Relaxed structures: F-43m BP(110) on P21/c LaTaO4(100)

3 cells of BP(110) on 1 of LaTaO4(100), with [1-1-2] along [010]; the film is strained by +0.3% and −0.5% in the plane and +0.1% along its normal. The learned potential PET-MAD placed the film on the substrate, for up to three pairs of terminations. DFT then relaxed up to 6 Å on each side of the interface, with the rest of the substrate held and the rest of the film rigid, and the same atoms of each slab alone.

The interface (42 B, 12 La, 48 O, 42 P and 12 Ta atoms), relaxed in r2SCAN+rVV10:
156
Lattice="5.5612 0 0 0 7.7989 0 0 0 57.6" pbc="T T F"
O 0.044 1.826 6.919
O 2.738 5.723 6.919
O 2.841 1.549 7.235
O 5.502 5.449 7.234
La 4.105 3.585 7.531
La 4.237 7.484 7.538
Ta 1.314 1.712 8.346
Ta 1.468 5.61 8.347
O 1.811 3.674 8.44
O 0.972 7.573 8.437
O 5.115 2.254 9.367
O 3.227 6.155 9.369
O 2.341 1.475 10.078
O 0.441 5.376 10.079
O 4.637 0.027 10.969
Ta 4.073 1.917 10.987
O 3.706 3.927 10.97
Ta 4.27 5.817 10.989
O 5.506 2.197 12.249
O 2.836 6.096 12.249
La 1.271 0.104 12.298
La 1.509 4.004 12.298
O 2.873 1.884 12.591
O 5.469 5.783 12.591
O 0.092 0.253 14.342
O 2.689 4.153 14.342
La 4.052 2.033 14.635
La 4.29 5.932 14.635
O 0.056 3.839 14.683
O 2.725 7.739 14.683
Ta 1.301 0.177 15.946
Ta 1.479 4.077 15.946
O 1.86 2.111 15.952
O 0.921 6.011 15.952
O 5.09 0.714 16.796
O 3.252 4.613 16.796
O 0.471 3.814 17.603
O 2.31 7.713 17.603
O 3.702 2.416 18.447
O 4.64 6.316 18.447
Ta 4.082 0.451 18.452
Ta 4.26 4.35 18.452
O 5.506 0.688 19.715
O 2.836 4.587 19.715
La 1.509 2.494 19.764
La 1.271 6.394 19.764
O 2.873 0.375 20.057
O 5.469 4.274 20.057
O 2.689 2.643 21.808
O 0.092 6.543 21.808
La 4.052 0.524 22.101
O 0.056 2.33 22.15
La 4.29 4.423 22.101
O 2.725 6.23 22.15
Ta 1.472 2.575 23.397
O 0.937 4.48 23.397
Ta 1.304 6.471 23.427
O 1.847 0.622 23.466
O 3.361 3.088 24.211
O 5.062 6.984 24.169
O 2.386 6.12 24.994
O 0.593 2.427 25.201
Ta 4.275 2.91 25.848
O 3.803 0.967 25.897
Ta 4.156 6.801 25.944
O 4.775 4.813 25.955
O 2.802 3.221 26.937
O 0.19 7.068 26.872
La 1.343 5.025 27.122
La 1.641 1.076 27.207
O 2.963 6.729 27.423
O 5.509 2.61 28.031
B 5.05 2.803 29.409
P 5.002 4.786 29.643
P 3.19 2.083 29.656
P 1.35 7.317 29.791
B 3.069 0.266 30.148
B 1.144 5.471 30.165
P 0.418 2.127 31.194
B 2.281 2.706 31.324
B 0.426 0.188 31.404
P 2.339 4.649 31.357
B 4.162 5.345 31.365
P 4.197 7.269 31.398
P 3.222 2.094 32.931
B 5.077 2.738 32.878
P 5.084 4.682 32.946
B 3.22 0.149 32.98
B 1.367 5.346 32.967
P 1.374 7.304 32.966
P 0.445 2.096 34.516
B 2.303 2.738 34.541
B 0.448 0.143 34.56
P 2.307 4.688 34.553
B 4.158 5.335 34.55
P 4.162 7.288 34.559
B 3.228 0.139 36.15
P 3.23 2.092 36.149
B 5.082 2.738 36.15
P 5.083 4.692 36.149
B 1.375 5.338 36.15
P 1.376 7.292 36.149
B 0.448 0.139 37.752
P 0.449 2.092 37.751
B 2.302 2.738 37.752
P 2.303 4.692 37.751
B 4.155 5.338 37.752
P 4.157 7.292 37.751
B 3.228 0.139 39.354
P 3.23 2.092 39.354
B 5.082 2.738 39.354
P 5.083 4.692 39.354
B 1.375 5.338 39.354
P 1.376 7.292 39.354
B 0.448 0.139 40.957
P 0.449 2.092 40.956
B 2.302 2.738 40.957
P 2.303 4.692 40.956
B 4.155 5.338 40.957
P 4.157 7.292 40.956
B 3.228 0.139 42.559
P 3.23 2.092 42.559
B 5.082 2.738 42.559
P 5.083 4.692 42.559
B 1.375 5.338 42.559
P 1.376 7.292 42.559
B 0.448 0.139 44.162
P 0.449 2.092 44.161
B 2.302 2.738 44.162
P 2.303 4.692 44.161
B 4.155 5.338 44.162
P 4.157 7.292 44.161
B 3.228 0.139 45.764
P 3.23 2.092 45.764
B 5.082 2.738 45.764
P 5.083 4.692 45.764
B 1.375 5.338 45.764
P 1.376 7.292 45.764
B 0.448 0.142 47.356
P 0.448 2.095 47.367
B 2.301 2.741 47.356
P 2.302 4.695 47.367
B 4.155 5.341 47.356
P 4.156 7.295 47.367
B 3.234 0.14 48.987
P 3.257 2.079 48.967
B 5.088 2.739 48.987
P 5.111 4.679 48.967
B 1.38 5.339 48.987
P 1.403 7.279 48.967
B 0.259 0.284 50.237
B 2.113 2.883 50.237
B 3.967 5.483 50.237
P 0.418 2.129 50.709
P 2.272 4.729 50.709
P 4.125 7.329 50.709

The strained slab of F-43m BP(110) alone (42 B and 42 P atoms), relaxed in r2SCAN+rVV10:
84
Lattice="5.5612 0 0 0 7.7989 0 0 0 34.56" pbc="T T F"
P 3.193 2.169 6.722
P 5.047 4.769 6.722
P 1.339 7.369 6.722
B 3.037 0.324 7.199
B 4.89 2.924 7.199
B 1.183 5.523 7.199
B 0.456 0.173 8.454
P 0.48 2.112 8.461
B 2.31 2.772 8.454
P 2.334 4.711 8.461
B 4.164 5.372 8.454
P 4.187 7.311 8.461
B 3.234 0.175 10.077
P 3.238 2.125 10.06
B 5.088 2.775 10.078
P 5.091 4.725 10.06
B 1.381 5.374 10.077
P 1.384 7.325 10.06
B 0.459 0.17 11.669
P 0.46 2.122 11.671
B 2.313 2.77 11.669
P 2.313 4.722 11.671
B 4.166 5.369 11.669
P 4.168 7.322 11.671
B 3.237 0.171 13.273
P 3.238 2.124 13.272
B 5.091 2.771 13.273
P 5.092 4.724 13.272
B 1.383 5.37 13.273
P 1.384 7.324 13.272
B 0.456 0.171 14.875
P 0.458 2.124 14.874
B 2.31 2.771 14.875
P 2.311 4.724 14.874
B 4.164 5.37 14.875
P 4.165 7.324 14.874
B 3.237 0.171 16.477
P 3.238 2.124 16.477
B 5.091 2.771 16.477
P 5.092 4.724 16.477
B 1.383 5.37 16.477
P 1.384 7.324 16.477
B 0.456 0.171 18.08
P 0.458 2.124 18.079
B 2.31 2.771 18.08
P 2.311 4.724 18.079
B 4.164 5.37 18.08
P 4.165 7.324 18.079
B 3.237 0.171 19.682
P 3.238 2.124 19.682
B 5.091 2.771 19.682
P 5.092 4.724 19.682
B 1.383 5.37 19.682
P 1.384 7.324 19.682
B 0.456 0.171 21.285
P 0.458 2.124 21.284
B 2.31 2.771 21.285
P 2.311 4.724 21.284
B 4.164 5.37 21.285
P 4.165 7.324 21.284
B 3.237 0.171 22.887
P 3.238 2.124 22.887
B 5.091 2.771 22.887
P 5.092 4.724 22.887
B 1.383 5.37 22.887
P 1.384 7.324 22.887
B 0.456 0.174 24.479
P 0.457 2.128 24.49
B 2.31 2.774 24.479
P 2.311 4.727 24.49
B 4.163 5.373 24.479
P 4.164 7.327 24.49
B 3.243 0.172 26.11
P 3.265 2.112 26.09
B 5.096 2.772 26.11
P 5.119 4.711 26.09
B 1.389 5.371 26.11
P 1.412 7.311 26.09
B 0.268 0.316 27.36
B 2.121 2.916 27.36
B 3.975 5.515 27.36
P 0.426 2.162 27.832
P 2.28 4.761 27.832
P 4.134 7.361 27.832
